Relaxed structures: C2/c SrAl4O7(100) on P42/mnm MnO2(100)

1 cell of SrAl4O7(100) on 4 of MnO2(100), with [001] along [001]; the film is strained by +3.5% and −2.8% in the plane and −0.1% along its normal. The learned potential PET-MAD placed the film on the substrate, for up to three pairs of terminations. DFT then relaxed up to 6 Å on each side of the interface, with the rest of the substrate held and the rest of the film rigid, and the same atoms of each slab alone.

The interface (24 Al, 40 Mn, 122 O and 6 Sr atoms), relaxed in r2SCAN+rVV10:
192
Lattice="5.7249 0 0 0 8.7615 0 0 0 56" pbc="T T F"
O 2.86 2.79 7.322
O 5.723 2.79 7.322
O 2.86 7.171 7.322
O 5.723 7.171 7.322
Mn 1.429 2.264 8.296
Mn 4.292 2.264 8.296
Mn 1.429 6.645 8.296
Mn 4.292 6.645 8.296
O 0.002 1.186 9.067
O 2.864 1.186 9.067
O 0.002 5.567 9.067
O 2.864 5.567 9.067
O 1.431 3.455 9.691
O 4.293 3.455 9.691
O 1.431 7.836 9.691
O 4.293 7.836 9.691
Mn 0 4.377 10.503
Mn 2.862 4.377 10.503
Mn 0 8.758 10.503
Mn 2.862 8.758 10.503
O 1.432 0.852 11.35
O 4.294 0.852 11.35
O 1.432 5.233 11.35
O 4.294 5.233 11.35
O 0 3.041 11.861
O 2.862 3.041 11.861
O 0 7.422 11.861
O 2.862 7.422 11.861
Mn 1.431 2.19 12.716
Mn 4.294 2.19 12.716
Mn 1.431 6.571 12.716
Mn 4.294 6.571 12.716
O 0 1.333 13.573
O 2.862 1.333 13.573
O 0 5.714 13.573
O 2.862 5.714 13.573
O 1.431 3.524 14.05
O 4.294 3.524 14.05
O 1.431 7.905 14.05
O 4.294 7.905 14.05
Mn 0 0 14.907
Mn 2.862 0 14.907
Mn 0 4.381 14.907
Mn 2.862 4.381 14.907
O 1.431 0.857 15.764
O 4.294 0.857 15.764
O 1.431 5.238 15.764
O 4.294 5.238 15.764
O 0 3.047 16.24
O 2.862 3.047 16.24
O 0 7.428 16.24
O 2.862 7.428 16.24
Mn 1.431 2.19 17.097
Mn 4.294 2.19 17.097
Mn 1.431 6.571 17.097
Mn 4.294 6.571 17.097
O 0 1.333 17.954
O 2.862 1.333 17.954
O 0 5.714 17.954
O 2.862 5.714 17.954
O 1.431 3.524 18.431
O 4.294 3.524 18.431
O 1.431 7.905 18.431
O 4.294 7.905 18.431
Mn 0 0 19.288
Mn 2.862 0 19.288
Mn 0 4.381 19.288
Mn 2.862 4.381 19.288
O 1.431 0.857 20.144
O 4.294 0.857 20.144
O 1.431 5.238 20.144
O 4.294 5.238 20.144
O 0 3.047 20.621
O 2.862 3.047 20.621
O 0 7.428 20.621
O 2.862 7.428 20.621
Mn 1.431 2.19 21.478
Mn 4.294 2.19 21.478
Mn 1.431 6.571 21.478
Mn 4.294 6.571 21.478
O 0 1.333 22.335
O 2.862 1.333 22.335
O 0 5.714 22.335
O 2.862 5.714 22.335
O 1.431 3.524 22.811
O 4.294 3.524 22.811
O 1.431 7.905 22.811
O 4.294 7.905 22.811
Mn 0 0 23.668
Mn 2.862 0 23.668
Mn 0 4.381 23.668
Mn 2.862 4.381 23.668
O 1.426 0.848 24.489
O 4.299 0.847 24.489
O 1.43 5.254 24.529
O 4.295 5.253 24.529
O 2.862 3.031 24.997
O 5.724 3.039 25.012
O 0 7.461 25.089
O 2.862 7.467 25.1
Mn 1.409 2.143 25.834
Mn 4.314 2.143 25.834
Mn 1.431 6.612 25.933
Mn 4.294 6.611 25.933
O 2.862 1.249 26.619
O 0 1.254 26.694
O 2.862 5.646 26.733
O 0 5.663 26.73
O 1.44 3.384 27.208
O 4.279 3.383 27.209
O 1.44 7.767 27.387
O 4.287 7.766 27.388
Mn 5.723 4.338 27.907
Mn 2.864 0.145 28.017
Mn 2.858 4.364 27.968
Mn 0.004 8.754 28.304
O 1.498 0.878 28.928
O 4.23 0.874 28.925
O 1.407 4.913 28.957
O 4.309 4.916 28.955
O 0.006 7.853 29.971
Sr 5.71 5.552 30.836
Al 5.633 8.659 31.51
O 1.206 3.386 31.92
O 2.143 5.942 32.006
O 4.865 1.257 32.136
O 4.232 4.046 32.052
Al 2.573 4.292 32.409
Al 5.394 2.833 32.469
Al 2.778 7.415 32.498
O 4.583 7.381 32.467
O 1.48 8.612 32.473
Al 1.524 0.168 34.243
O 2.674 4.165 34.232
O 5.543 3.046 34.288
Al 4.647 7.258 34.267
O 2.889 7.696 34.402
Al 1.451 3.15 35.023
Al 4.314 4.145 34.978
O 4.972 5.754 35.017
O 0.064 8.341 35.014
O 2.113 1.542 35.066
Sr 4.037 0.96 36.545
O 4.035 3.444 36.545
O 1.174 3.927 36.544
Sr 1.173 6.412 36.544
O 0.233 1.574 38.09
Al 0.831 3.178 38.072
Al 3.693 4.194 38.072
O 3.093 5.798 38.093
O 5.27 7.717 38.058
O 2.407 8.415 38.057
Al 0.801 0.051 38.654
Al 3.664 7.321 38.655
O 2.448 3.188 38.908
O 5.309 4.183 38.907
O 3.761 7.57 40.426
O 0.899 8.564 40.425
Al 2.544 2.938 40.678
Al 5.406 4.433 40.679
O 3.114 1.416 41.243
O 0.252 5.954 41.243
O 0.936 3.334 41.273
O 3.8 4.035 41.277
Al 5.378 7.558 41.262
Al 2.514 8.574 41.263
Sr 5.034 2.031 42.789
Sr 2.173 5.34 42.789
O 2.172 7.824 42.79
O 5.035 8.308 42.789
O 1.355 1.477 43.966
O 3.42 3.442 44.319
O 0.497 4.049 44.349
Al 1.894 8.651 44.278
Al 4.711 7.647 44.371
O 4.126 6.035 44.565
Al 1.802 2.926 44.738
Al 4.66 4.465 45.051
O 0.602 7.812 45.165
O 3.47 8.694 45.182
O 1.781 2.852 46.47
O 4.68 4.062 46.936
Al 0.702 7.37 46.888
Al 3.603 0.027 47.011
O 1.137 5.697 47.044
Al 0.824 4.046 47.388
Al 3.246 2.962 47.536
O 4.804 7.582 47.45
O 2.103 8.109 47.602
O 4.054 1.508 47.708
Sr 3.201 6.058 48.332
O 2.173 3.867 48.635

The strained slab of C2/c SrAl4O7(100) alone (24 Al, 42 O and 6 Sr atoms), relaxed in r2SCAN+rVV10:
72
Lattice="5.7249 0 0 0 8.7615 0 0 0 32" pbc="T T F"
O 1.16 7.872 7.031
Sr 0.133 5.685 7.331
O 5.011 1.474 7.956
Al 0.09 0.019 8.131
O 1.231 3.639 8.062
O 4.253 4.158 8.204
Al 2.504 7.694 8.282
O 2.197 6.045 8.616
Al 5.457 2.957 8.652
O 4.374 7.679 8.735
Al 2.634 4.374 8.777
O 1.554 0.13 9.198
O 5.591 3.05 10.482
O 2.736 3.937 10.499
Al 4.403 7.273 10.617
Al 1.535 0.059 10.931
O 4.938 5.705 11.104
Al 4.349 4.093 11.299
O 2.84 7.691 11.31
O 5.643 8.3 11.345
Al 1.444 3.098 11.388
O 1.988 1.51 11.691
Sr 4.026 0.951 12.878
O 4.025 3.435 12.879
O 1.163 3.918 12.877
Sr 1.162 6.403 12.878
O 0.223 1.565 14.423
Al 0.821 3.17 14.405
Al 3.682 4.185 14.405
O 3.083 5.789 14.427
O 5.26 7.708 14.391
O 2.397 8.406 14.391
Al 0.79 0.042 14.988
Al 3.654 7.312 14.988
O 2.437 3.179 15.241
O 5.298 4.174 15.241
O 3.751 7.562 16.76
O 0.888 8.555 16.759
Al 2.533 2.929 17.012
Al 5.396 4.424 17.012
O 3.103 1.407 17.577
O 0.926 3.325 17.607
O 3.789 4.026 17.61
O 0.241 5.945 17.577
Al 5.367 7.549 17.595
Al 2.504 8.566 17.597
Sr 5.024 2.022 19.122
Sr 2.163 5.332 19.123
O 2.162 7.816 19.123
O 5.025 8.299 19.122
O 1.345 1.468 20.299
Al 1.884 8.642 20.612
O 3.41 3.434 20.653
O 0.486 4.04 20.683
Al 4.701 7.638 20.704
O 4.115 6.026 20.899
Al 1.792 2.917 21.072
Al 4.65 4.457 21.384
O 0.591 7.803 21.499
O 3.459 8.685 21.516
O 1.77 2.843 22.804
Al 0.692 7.362 23.221
Al 3.593 0.018 23.345
O 4.67 4.054 23.269
O 1.127 5.688 23.378
Al 0.813 4.038 23.721
O 4.794 7.573 23.784
Al 3.235 2.953 23.869
O 2.092 8.1 23.935
O 4.043 1.499 24.041
Sr 3.191 6.049 24.666
O 2.163 3.858 24.968
